Relaxed surfaces of CdSnP2 (I-42d)

Miller indices refer to the conventional cell with roughly a = 5.9 Å, c = 11.6 Å. A slab's termination, or an adsorbate's site, needn't be the most stable one. Unless it was free, the lattice is the bulk crystal's, which may come from another functional.

A (110) slab (6 Cd, 12 P and 6 Sn atoms), relaxed in r2SCAN:
24
Lattice="7.1575 0 0 -2.238 6.7986 0 0 0 24.9345" pbc="T T F"
P -1.128 5.953 6.832
P 3.617 2.651 7.158
Cd 3.29 0.124 7.666
Sn 5.837 3.697 7.67
Cd -2.128 6.678 9.136
P 0.132 2.467 9.279
Sn 2.504 3.353 9.305
P 2.587 5.877 9.413
P 3.671 2.474 11.388
Cd -1.063 3.343 11.437
P -0.969 5.931 11.373
Sn 1.424 6.745 11.487
Sn -2.155 6.745 13.448
P 0.092 2.474 13.546
Cd 2.516 3.343 13.498
P 2.61 5.931 13.561
P -0.992 5.877 15.521
Sn -1.075 3.353 15.63
P 3.711 2.467 15.655
Cd 1.451 6.678 15.799
Cd 6.868 0.124 17.268
Sn 2.259 3.697 17.265
P 0.038 2.651 17.776
P 2.451 5.953 18.103

A (100) slab (8 Cd, 16 P and 8 Sn atoms), relaxed in r2SCAN:
32
Lattice="5.9339 0 0 0 11.5973 0 0 0 26.2479" pbc="T T F"
P 4.978 11.058 7.199
P 0.641 0.986 7.283
Sn 2.89 0.168 8.7
Sn 5.46 2.966 8.673
Cd 5.596 9.232 8.854
Cd 3.482 5.062 9.052
P 1.339 4.18 10.084
P 4.517 7.222 10.069
P 1.651 10.085 10.155
P 4.292 1.481 10.337
Sn 0.081 5.77 11.585
Sn 3.032 8.619 11.631
Cd 5.928 11.543 11.551
Cd 2.821 2.922 11.787
P 1.574 7.161 13.041
P 4.498 4.356 13.117
P 4.403 10.155 13.131
P 1.393 1.362 13.207
Cd 0.146 8.721 14.461
Sn 5.869 2.821 14.617
Cd 2.973 5.744 14.697
Sn 2.886 11.568 14.663
P 4.609 7.28 15.911
P 1.316 4.286 16.093
P 4.384 1.423 16.179
P 1.628 9.979 16.164
Cd 5.419 10.861 17.195
Cd 3.305 3.434 17.394
Sn 0.077 5.967 17.548
Sn 3.44 8.765 17.575
P 3.923 5.259 19.049
P 2.326 6.784 18.965

A (103) slab (16 Cd, 32 P and 16 Sn atoms), relaxed in r2SCAN:
64
Lattice="5.9339 0 0 0 21.2462 0 0 0 27.3362" pbc="T T F"
P 2.332 6.045 7.702
P 4.258 0.139 7.772
P 1.502 10.48 7.988
Sn 5.273 19.006 8.069
Sn 2.802 8.388 8.429
P 3.902 4.731 8.527
P 1.265 14.771 8.455
Cd 5.881 1.636 8.782
Cd 2.657 12.671 8.792
Cd 0.09 6.077 9.196
P 1.543 19.044 9.319
Cd 2.654 16.644 9.373
P 4.747 8.242 9.919
Sn 2.952 21.078 9.918
Sn 0.117 10.365 10.105
P 4.588 12.381 10.437
P 1.638 1.932 10.526
Sn 0.129 14.435 10.643
Sn 3.044 4.086 10.828
P 4.526 16.43 11.112
P 1.432 5.897 11.423
Cd 0.052 18.534 11.431
Cd 3.041 7.882 11.883
P 4.456 20.591 11.897
P 1.545 9.96 12.165
Cd 5.931 1.379 12.475
Cd 3.096 11.995 12.519
P 1.548 14.052 12.741
P 4.463 3.459 12.847
Sn 3.062 16.021 13.149
Sn 0.031 5.412 13.429
P 1.594 18.088 13.439
P 4.561 7.457 13.898
Sn 2.998 20.133 13.907
Sn 0.095 9.524 14.188
P 1.496 0.84 14.49
P 4.515 11.494 14.596
Cd 0.129 13.551 14.817
Cd 2.964 2.921 14.861
P 4.512 15.586 15.171
P 1.489 4.955 15.439
Cd 0.074 17.664 15.453
Cd 3.019 7.011 15.905
P 4.399 19.648 15.914
P 1.56 9.116 16.224
Sn 0.077 0.214 16.508
Sn 3.096 11.111 16.693
P 4.605 2.368 16.81
P 1.621 13.165 16.899
Sn 3.084 15.181 17.231
Sn 5.919 4.468 17.418
P 1.78 17.303 17.417
P 4.51 6.502 18.017
Cd 5.621 8.902 17.963
Cd 3.057 19.469 18.14
Cd 5.624 12.875 18.544
Cd 2.914 2.663 18.555
P 0.935 20.815 18.809
P 4.232 10.774 18.881
Sn 5.769 17.157 18.908
Sn 2.306 6.54 19.267
P 4.469 15.066 19.348
P 1.291 4.161 19.565
P 5.299 19.501 19.634

A (101) slab (12 Cd, 24 P and 12 Sn atoms), relaxed in r2SCAN with the first 22 atoms held:
48
Lattice="7.1575 0 0 -2.238 10.8002 0 0 0 30.2278" pbc="T T F"
Cd 4.698 1.12 11.812
Cd 0 6.521 11.812
P 3.542 3.327 12.473
P -1.155 8.727 12.473
Cd 1.119 2.751 13.133
Cd 3.579 8.151 13.133
P -0.074 4.924 13.834
P 2.385 10.324 13.834
Sn 4.698 4.381 14.454
Sn 0 9.781 14.454
P 1.045 1.104 15.114
P 3.504 6.504 15.114
Sn 5.817 0.611 15.774
Sn 1.119 6.011 15.774
P 4.661 2.767 16.394
P -0.036 8.167 16.394
Cd 2.238 2.241 17.095
Cd 4.698 7.641 17.095
P 1.083 4.448 17.755
P 3.542 9.848 17.755
Cd 5.817 3.871 18.416
Cd 1.119 9.271 18.416
P 1.566 6.649 7.542
P 2.06 4.593 8.228
Cd 5.624 0.942 8.321
Cd -0.822 7.269 8.295
P 4.742 9.332 8.498
Sn -0.161 3.327 8.989
Sn 2.468 8.369 9.269
P 1.37 10.641 9.697
P 5.783 5.358 9.892
Sn 3.392 4.877 10.462
Sn -1.098 10.349 10.479
P 0.024 1.746 11.072
P 2.415 6.986 11.308
P 4.541 6.04 19.001
P 2.302 0.711 19.144
Sn 7.126 0.018 19.716
Sn 2.24 5.448 19.771
P 5.818 2.097 20.286
P 0.793 7.479 20.452
Sn 5.439 7.02 21.101
Sn 3.547 1.389 21.324
Cd 2.263 9.137 21.634
P 4.754 9.373 21.816
P 2.782 4.026 21.879
Cd 6.361 3.775 22.052
P 4.418 5.223 22.827

A (211) slab (8 Cd, 16 P and 8 Sn atoms), relaxed in r2SCAN with the first 12 atoms held:
32
Lattice="7.1575 0 0 -0.2218 11.0274 0 0 0 24.3643" pbc="T T F"
Cd 5.817 5.489 10.424
P 3.393 6.287 10.787
Cd 4.698 1.547 11.07
P 2.274 2.37 11.374
Sn 3.357 8.633 11.717
P 0.972 9.407 12.001
Sn 2.238 4.691 12.364
P 7.01 5.44 12.707
Cd 1.119 0.749 13.01
P 5.853 1.547 13.374
Cd 6.936 7.834 13.657
P 4.512 8.657 13.961
Sn 4.832 4.075 7.266
P 2.295 3.853 7.411
P 0.884 0.063 8.008
P 6.717 7.087 8.566
Cd 2.937 10.505 8.572
Cd 1.769 5.964 8.736
Sn 1.096 2.412 9.087
P 5.833 3.082 9.402
Sn -0.129 9.272 9.668
P 4.683 10.15 10.216
Sn 5.824 3.806 14.415
P 3.387 4.758 14.672
Sn 4.592 11.009 14.948
Cd 2.817 7.257 15.238
P 2.482 0.769 15.274
Cd 1.822 3.149 15.848
P 0.589 7.825 16.233
Sn 0.677 10.24 16.286
P 6.629 2.944 16.783
P 6.17 0.789 17.043

A (102) slab (10 Cd, 20 P and 10 Sn atoms), relaxed in r2SCAN:
40
Lattice="5.9339 0 0 0 16.5935 0 0 0 22.7385" pbc="T T F"
P 4.398 2.174 6.86
P 4.269 14.488 6.942
P 4.524 6.182 7.049
P 4.394 10.215 7.155
Cd 5.559 16.59 7.52
Cd 5.615 12.472 7.585
Sn 5.635 4.039 7.722
Sn 5.685 8.215 7.82
Sn 3.121 14.488 9.129
Cd 3.178 1.996 9.182
P 1.625 12.419 9.235
P 1.608 16.532 9.187
Cd 3.093 6.116 9.291
Sn 3.04 10.353 9.288
P 1.57 4.058 9.371
P 1.638 8.237 9.392
Cd 0.057 12.398 11.265
P 4.526 14.514 11.29
Sn 0.155 16.518 11.255
P 4.607 1.979 11.369
P 4.526 6.037 11.448
P 4.491 10.275 11.369
Sn 0.155 4.033 11.484
Cd 0.057 8.152 11.474
P 1.638 12.314 13.346
Cd 3.093 14.434 13.448
P 1.57 16.493 13.368
P 1.625 8.132 13.503
Sn 3.04 10.198 13.45
Cd 3.178 1.961 13.556
P 1.608 4.019 13.551
Sn 3.121 6.062 13.609
Sn 5.685 12.336 14.919
Sn 5.635 16.511 15.017
Cd 5.559 3.961 15.218
Cd 5.615 8.079 15.153
P 4.394 10.335 15.584
P 4.524 14.368 15.689
P 4.269 6.062 15.796
P 4.398 1.783 15.878

A (116) slab (12 Cd, 24 P and 12 Sn atoms), relaxed in r2SCAN with the first 16 atoms held:
48
Lattice="8.3919 0 0 0 13.8592 0 0 0 23.6103" pbc="T T F"
Cd 0 4.852 10.701
Sn 4.196 4.852 10.701
Cd 2.098 11.782 10.701
Sn 6.294 11.782 10.701
P 2.066 0.464 11.126
P 0.032 7.394 11.126
P 6.326 0.405 11.154
P 4.164 7.335 11.154
Sn 0 1.041 12.457
Cd 4.196 1.041 12.457
Sn 2.098 7.971 12.457
Cd 6.294 7.971 12.457
P 8.36 3.524 12.909
P 4.228 3.583 12.882
P 2.13 10.454 12.909
P 6.262 10.512 12.882
P 0.093 1.432 7.324
P 2.005 8.362 7.324
P 4.14 1.227 7.499
Sn 5.401 5.894 7.475
P 6.35 8.157 7.499
Sn 5.089 12.824 7.475
Cd 2.365 5.99 7.781
Cd 8.125 12.919 7.781
Sn 2.058 1.637 8.833
Cd 6.374 1.814 8.796
Sn 0.04 8.567 8.833
Cd 4.116 8.743 8.796
P 2.116 4.138 9.444
P 6.267 4.351 9.357
P 8.374 11.068 9.444
P 4.222 11.28 9.357
Sn 6.238 3.986 14.271
Cd 2.123 4.145 14.257
Sn 4.252 10.916 14.271
Cd 8.367 11.074 14.257
P 6.16 6.486 14.643
P 4.33 13.415 14.643
P 1.948 6.77 14.765
P 0.15 13.699 14.765
Sn 2.393 0.785 15.509
Sn 8.097 7.715 15.509
Cd 6.338 0.774 15.642
Cd 4.152 7.704 15.642
P 3.182 2.948 16.451
P 5.377 2.953 16.502
P 5.113 9.882 16.502
P 7.308 9.878 16.451

A (111) slab (24 Cd, 48 P and 24 Sn atoms), relaxed in r2SCAN with the first 36 atoms held:
96
Lattice="13.0272 0 0 5.4059 15.8893 0 0 0 26.2777" pbc="T T F"
P 1.966 3.729 11.136
P 4.669 11.674 11.136
P 3.318 7.77 11.196
P 6.021 15.714 11.196
Sn 2.581 1.338 11.659
Cd 3.933 5.31 11.659
Sn 5.284 9.283 11.659
Cd 6.635 13.255 11.659
P 12.433 6.884 12.122
P 15.136 14.829 12.122
P 11.04 2.858 12.183
P 13.743 10.803 12.183
Sn 11.676 0.46 12.646
Cd 13.027 4.432 12.646
Sn 14.379 8.404 12.646
Cd 15.73 12.377 12.646
P 8.48 5.945 13.108
P 11.183 13.89 13.108
P 7.128 2.041 13.169
P 9.831 9.986 13.169
Sn 9.095 3.554 13.632
Cd 10.446 7.526 13.632
Sn 11.798 11.499 13.632
Cd 13.149 15.471 13.632
P 3.217 1.156 14.095
P 5.92 9.1 14.095
P 4.527 5.074 14.156
P 7.229 13.019 14.156
Sn 5.162 2.676 14.618
Cd 6.514 6.648 14.618
Sn 7.865 10.621 14.618
Cd 9.217 14.593 14.618
P 12.291 0.216 15.081
P 13.642 4.257 15.142
P 14.994 8.161 15.081
P 16.345 12.202 15.142
P 7.203 15.265 6.758
P 6.252 11.134 7.294
P 12.433 2.421 7.826
P 15.087 10.417 7.891
Sn 7.465 13.16 7.907
P 13.471 6.39 8.142
P 16.49 14.181 8.126
Cd 3.411 0.311 8.265
Cd 8.194 9.754 8.39
Cd 12.908 0.033 8.645
Sn 4.019 11.757 8.666
Sn 5.05 6.696 8.766
Cd 15.187 8.133 8.84
P 10.904 9.463 8.776
Sn 13.715 4.062 8.988
P 9.739 5.532 9.033
P 12.499 13.558 9.019
P 8.667 1.43 9.103
Cd 10.543 3.106 9.53
Cd 13.143 11.077 9.469
Sn 14.573 14.914 9.59
Sn 11.565 7.147 9.659
P 6.88 8.175 10.001
P 5.895 4.636 10.051
P 8.662 12.749 10.114
P 4.642 0.728 10.325
Cd 6.778 2.198 10.537
Sn 10.715 14.159 10.628
Sn 7.939 5.948 10.67
Cd 9.823 10.506 10.739
Cd 1.234 1.82 15.558
Sn 2.565 5.773 15.604
Sn 5.26 13.694 15.574
Cd 3.942 9.765 15.702
P 9.706 3.353 16.111
P 12.518 11.342 16.086
Cd 10.127 0.836 16.234
P 10.849 7.255 16.239
Cd 12.794 8.813 16.152
P 13.577 15.169 16.208
Sn 11.655 4.905 16.609
Sn 14.511 12.851 16.855
Cd 10.299 12.069 17.048
P 5.75 2.376 17.072
Cd 7.501 4.18 17.096
P 8.49 10.333 17.052
P 7.176 6.642 17.173
P 9.883 14.548 17.186
Cd 3.678 3.447 18.006
Sn 4.954 7.384 17.963
Cd 6.256 11.087 17.975
Sn 7.63 15.019 18.021
Sn 6.536 0.079 18.088
P 2.963 5.845 18.113
Sn 9.193 8.037 18.134
P 5.621 13.611 18.095
P 1.816 1.591 18.278
P 12.732 2.109 18.294
P 4.222 9.653 18.324
P 12.96 4.123 18.678

A (114) slab (10 Cd, 20 P and 10 Sn atoms), relaxed in r2SCAN with the first 12 atoms held:
40
Lattice="8.3919 0 0 4.1959 10.2004 0 0 0 26.3248" pbc="T T F"
P 2.066 2.343 11.961
P 6.326 2.29 11.997
Cd 6.294 9.967 11.979
Sn 10.49 9.967 11.979
Cd 4.196 3.141 13.172
Sn 8.392 3.141 13.172
P 4.228 5.717 13.153
P 8.36 5.664 13.19
P 10.457 9.092 14.346
Sn 6.294 6.515 14.364
Cd 10.49 6.515 14.364
P 6.326 9.038 14.383
P 10.497 7.871 7.718
P 8.392 1.978 7.938
P 4.113 1.684 8.159
P 6.236 8.269 8.322
Cd 12.318 9.632 8.336
Sn 8.587 9.374 8.544
P 10.583 6.158 9.099
Sn 1.951 2.125 9.407
Cd 6.347 2.24 9.405
P 6.372 6.652 9.579
Cd 8.718 6.454 10.804
Sn 4.069 6.673 10.767
P 4.171 9.164 10.893
P 8.421 9.012 11.016
P 8.481 2.273 15.531
Sn 8.402 9.943 15.491
P 4.099 2.265 15.556
Cd 4.18 9.871 15.566
Cd 6.293 3.231 16.416
P 2.3 5.521 16.824
P 6.238 5.755 16.79
Sn 2.083 2.937 17.019
Cd 8.537 6.66 17.416
P 8.508 9.21 17.938
P 4.098 9.06 18.104
Cd 2.042 0.228 18.233
Sn 6.423 0.495 18.313
Sn 4.23 6.378 18.404

A (213) slab (20 Cd, 40 P and 20 Sn atoms), relaxed in r2SCAN with the first 30 atoms held:
80
Lattice="13.2687 0 0 -2.6537 14.0669 0 0 0 25.3192" pbc="T T F"
Sn 6.634 3.755 10.762
Sn 5.307 10.788 10.762
P 11.258 2.161 11.002
P 9.931 9.194 11.002
Sn 9.288 0.613 11.309
Sn 7.961 7.647 11.309
P -0.623 6.065 11.566
P -1.949 13.098 11.566
Cd 10.615 4.506 11.856
Cd 9.288 11.539 11.856
P 2.011 2.958 12.163
P 0.684 9.992 12.163
Cd 0 1.364 12.403
Cd -1.327 8.398 12.403
P 3.276 6.839 12.693
P 1.949 13.872 12.693
Sn 1.327 5.257 12.95
Sn 0 12.29 12.95
P 5.95 3.663 13.19
P 4.624 10.696 13.19
Sn 3.981 2.115 13.497
Sn 2.654 9.149 13.497
P 8.666 0.533 13.754
P 7.339 7.567 13.754
Cd 5.307 6.008 14.044
Cd 3.981 13.041 14.044
P 9.972 4.46 14.351
P 8.645 11.494 14.351
Cd 7.961 2.866 14.591
Cd 6.634 9.9 14.591
P 10.348 3.132 6.889
P 12.942 0.113 7.529
P 11.563 7.117 7.603
Cd 8.583 2.133 8.157
P 0.78 3.894 8.193
Cd 9.945 5.265 8.242
P -0.593 10.927 8.171
Cd 8.002 9.642 8.429
Sn 12.099 2.336 8.543
Cd 8.576 12.712 8.451
Sn 10.838 9.305 8.608
P 4.979 4.413 9.075
Sn 0.099 6.122 9.115
P 3.625 11.446 9.075
Sn -1.242 13.175 9.096
P 3.3 0.685 9.404
P 2.007 7.697 9.503
Cd 2.79 3.206 9.633
Cd 1.449 10.19 9.625
P 6.118 8.551 9.856
Cd 4.233 6.616 9.963
P 7.245 1.377 10.062
Cd 2.733 13.535 10.09
P 8.615 5.35 10.47
P 7.263 12.362 10.524
P 11.053 8.47 14.948
P 12.548 1.415 14.967
Sn 8.001 13.804 15.074
Sn 9.276 6.669 15.201
P -0.792 12.179 15.37
P 0.533 5.182 15.468
Cd 1.54 0.584 15.78
Cd 0.01 7.661 15.751
Sn 11.729 3.647 15.868
P 3.568 2.107 16.019
P 2.124 9.079 15.977
Sn 10.393 10.733 16.129
Cd 1.473 11.496 16.233
Cd 2.855 4.536 16.279
P 4.678 6.269 16.603
P 3.222 13.305 16.596
Sn 6.458 4.579 17.047
P 8.519 1.957 17.073
P 6.142 10.021 17.186
Sn 5.374 12.316 17.207
P 9.726 0.143 17.466
P 8.762 5.504 17.63
Sn 5.639 1.662 17.717
Sn 4.024 8.562 17.725
P 9.831 3.561 17.91

A (213) slab (20 Cd, 40 P and 20 Sn atoms), relaxed in r2SCAN with the first 30 atoms held:
80
Lattice="13.2687 0 0 -2.6537 14.0669 0 0 0 25.3192" pbc="T T F"
Sn 6.634 3.755 10.762
Sn 5.307 10.788 10.762
P 11.258 2.161 11.002
P 9.931 9.194 11.002
Sn 9.288 0.613 11.309
Sn 7.961 7.647 11.309
P -0.623 6.065 11.566
P -1.949 13.098 11.566
Cd 10.615 4.506 11.856
Cd 9.288 11.539 11.856
P 2.011 2.958 12.163
P 0.684 9.992 12.163
Cd 0 1.364 12.403
Cd -1.327 8.398 12.403
P 3.276 6.839 12.693
P 1.949 13.872 12.693
Sn 1.327 5.257 12.95
Sn 0 12.29 12.95
P 5.95 3.663 13.19
P 4.624 10.696 13.19
Sn 3.981 2.115 13.497
Sn 2.654 9.149 13.497
P 8.666 0.533 13.754
P 7.339 7.567 13.754
Cd 5.307 6.008 14.044
Cd 3.981 13.041 14.044
P 9.972 4.46 14.351
P 8.645 11.494 14.351
Cd 7.961 2.866 14.591
Cd 6.634 9.9 14.591
P 10.34 3.141 6.885
P 12.927 0.122 7.525
P 11.532 7.125 7.594
Cd 8.582 2.135 8.156
P 0.769 3.909 8.2
Cd 9.922 5.27 8.236
P -0.606 10.951 8.171
Cd 7.995 9.65 8.439
Sn 12.092 2.344 8.538
Cd 8.563 12.726 8.452
Sn 10.837 9.316 8.608
P 4.95 4.457 9.12
Sn 0.075 6.144 9.102
P 3.612 11.473 9.095
Sn -1.248 13.205 9.095
P 3.319 0.696 9.256
P 1.994 7.72 9.355
Cd 2.785 3.183 9.622
Cd 1.435 10.191 9.614
P 6.109 8.547 9.859
Cd 4.168 6.642 10.038
P 7.242 1.376 10.059
Cd 2.698 13.561 10.109
P 8.613 5.349 10.475
P 7.262 12.362 10.53
P 11.054 8.47 14.949
P 12.552 1.414 14.969
Sn 8.005 13.803 15.067
Sn 9.276 6.67 15.201
P -0.792 12.172 15.37
P 0.539 5.183 15.47
Cd 1.539 0.575 15.78
Cd 0.012 7.663 15.752
Sn 11.736 3.647 15.862
P 3.559 2.106 16.019
P 2.128 9.079 15.978
Sn 10.392 10.73 16.13
Cd 1.473 11.497 16.234
Cd 2.86 4.537 16.281
P 4.687 6.263 16.614
P 3.226 13.304 16.604
Sn 6.469 4.58 17.028
P 8.544 1.949 17.078
P 6.145 10.024 17.188
Sn 5.379 12.319 17.214
P 9.747 0.136 17.466
P 8.771 5.498 17.637
Sn 5.645 1.674 17.686
Sn 4.029 8.565 17.726
P 9.848 3.56 17.906

A (101) slab (12 Cd, 24 P and 12 Sn atoms), relaxed in r2SCAN with the first 24 atoms held:
48
Lattice="7.1575 0 0 -2.238 10.8002 0 0 0 30.8881" pbc="T T F"
Cd 4.698 1.12 11.812
Cd 0 6.521 11.812
P 3.542 3.327 12.473
P -1.155 8.727 12.473
Cd 1.119 2.751 13.133
Cd 3.579 8.151 13.133
P -0.074 4.924 13.834
P 2.385 10.324 13.834
Sn 4.698 4.381 14.454
Sn 0 9.781 14.454
P 1.045 1.104 15.114
P 3.504 6.504 15.114
Sn 5.817 0.611 15.774
Sn 1.119 6.011 15.774
P 4.661 2.767 16.394
P -0.036 8.167 16.394
Cd 2.238 2.241 17.095
Cd 4.698 7.641 17.095
P 1.083 4.448 17.755
P 3.542 9.848 17.755
Cd 5.817 3.871 18.416
Cd 1.119 9.271 18.416
P 2.164 0.645 19.117
P 4.623 6.045 19.117
P 1.663 6.726 7.59
P 2.203 4.718 8.254
Cd -0.722 7.316 8.282
P 4.912 9.305 8.421
Sn 2.608 8.548 9.259
Sn 0.309 3.576 9.599
P 1.403 10.776 9.639
P 5.836 5.389 9.852
Sn -0.931 10.225 10.39
Sn 3.474 4.956 10.55
P 0.033 1.59 11.054
P 2.417 7.068 11.267
Sn 6.98 0.108 19.743
Sn 2.264 5.42 19.741
P 5.651 2.174 20.369
P 0.96 7.542 20.379
Sn -1.452 7.178 21.15
Sn 3.39 1.262 21.264
P 2.16 3.611 21.617
Cd 2.369 9.127 21.684
P 4.828 9.478 21.851
Cd -0.377 3.759 21.992
Cd 3.834 4.829 22.879
P -1.168 5.82 23.275

A (001) slab (12 Cd, 24 P and 12 Sn atoms), relaxed in r2SCAN:
48
Lattice="5.9339 0 0 0 11.8679 0 0 0 31.7759" pbc="T T F"
P 3.814 2.263 7.136
P 2.146 3.72 7.149
Sn 0.007 2.987 8.548
Sn 5.237 8.243 8.754
Cd 3.293 0.486 8.856
Cd 2.629 5.514 8.858
P 4.576 10.409 9.93
P 1.414 7.446 10.023
P 1.336 1.484 10.14
P 4.625 4.52 10.13
Cd 2.997 8.947 11.44
Cd 3.01 2.972 11.488
Sn 0.083 5.964 11.608
Sn 0.027 11.794 11.561
P 4.468 1.409 12.968
P 1.556 4.486 13.01
P 4.476 7.425 12.972
P 1.537 10.381 12.998
Cd 0.028 2.943 14.405
Sn 3.029 5.947 14.436
Sn 2.997 11.862 14.448
Cd 0.035 8.896 14.463
P 1.549 1.483 15.888
P 4.458 4.44 15.872
P 1.582 7.417 15.888
P 4.458 10.395 15.904
Sn 2.997 2.973 17.328
Cd 0.035 5.939 17.313
Sn 3.029 8.888 17.34
Cd 0.028 0.024 17.371
P 4.468 1.558 18.808
P 1.537 4.454 18.778
P 4.476 7.41 18.804
P 1.556 10.349 18.766
Sn 0.027 3.041 20.215
Sn 0.083 8.871 20.168
Cd 2.997 5.888 20.336
Cd 3.01 11.863 20.288
P 1.336 1.483 21.636
P 4.625 10.315 21.646
P 4.576 4.426 21.846
P 1.414 7.389 21.753
Cd 3.293 2.481 22.92
Cd 2.629 9.321 22.918
Sn 5.237 6.592 23.022
Sn 0.007 11.848 23.228
P 3.814 0.704 24.64
P 2.146 11.115 24.627
